Relaxed structures: PtSeTe on InSe

In the stack, the two sheets are strained by up to about 3% to share a cell.

The stack (In24Pt13Se37Te13), relaxed in r2SCAN+rVV10:
87
Lattice="13.8575 0 0 6.9288 12.001 0 0 0 25.7152" pbc="T T F"
Se 2.309 0.001 6.997
Se 9.239 0 6.997
Se 5.774 2 6.996
Se 12.703 2 6.997
Se 2.309 4 6.996
Se 9.239 4 6.996
Se 5.774 6.001 6.996
Se 12.702 6 6.997
Se 9.238 8.001 6.996
Se 16.167 8 6.997
Se 5.774 10.001 6.997
Se 12.703 10.001 6.997
In 0 0 8.275
In 6.929 0.001 8.274
In 3.465 2.001 8.275
In 10.393 2 8.275
In 6.929 4.001 8.275
In 13.857 4 8.275
In 3.465 6 8.275
In 10.392 6.001 8.275
In 6.929 8 8.275
In 13.857 8 8.274
In 10.393 10.001 8.274
In 17.322 10 8.275
In -0.001 0 11.061
In 6.93 0.002 11.057
In 3.464 2 11.06
In 10.394 2.001 11.06
In 6.929 4.001 11.06
In 13.858 3.999 11.06
In 3.465 5.998 11.059
In 10.392 6 11.059
In 6.928 8 11.06
In 13.858 7.999 11.056
In 10.391 10.002 11.058
In 17.323 10.001 11.058
Se 2.312 0.004 12.348
Se 5.779 2.002 12.346
Se 2.308 3.999 12.349
Se 9.237 4.001 12.35
Se 12.696 6.001 12.341
Se 9.236 8.005 12.345
Se 16.166 7.995 12.339
Se 5.775 9.998 12.349
Se 12.705 10.004 12.334
Se 16.172 11.997 12.343
Se 12.702 2 12.352
Se 5.774 5.999 12.351
Te 8.298 0.481 15.998
Te 4.57 1.4 15.994
Te 14.702 2.324 15.988
Te 10.97 3.248 15.989
Te 7.237 4.171 15.988
Te 3.513 5.097 15.99
Te 13.641 6.017 16
Te 9.906 6.934 15.995
Te 6.174 7.863 15.989
Te 16.301 8.792 16.002
Te 12.567 9.706 16.008
Te 8.836 10.626 15.992
Te 18.962 11.558 15.989
Pt 0.309 0.171 17.4
Pt 10.437 1.093 17.403
Pt 6.704 2.017 17.404
Pt 2.975 2.94 17.403
Pt 13.101 3.862 17.404
Pt 9.371 4.784 17.403
Pt 5.641 5.71 17.404
Pt 15.768 6.632 17.406
Pt 12.035 7.553 17.409
Pt 8.304 8.477 17.404
Pt 18.433 9.403 17.405
Pt 14.701 10.325 17.409
Pt 10.968 11.248 17.407
Se 2.44 0.787 18.709
Se 12.568 1.707 18.709
Se 8.836 2.631 18.71
Se 5.105 3.557 18.711
Se 15.234 4.479 18.709
Se 11.502 5.398 18.711
Se 7.772 6.323 18.711
Se 17.901 7.249 18.711
Se 14.168 8.17 18.711
Se 10.436 9.092 18.711
Se 6.708 10.017 18.709
Se 16.834 10.94 18.71
Se 13.1 11.864 18.711
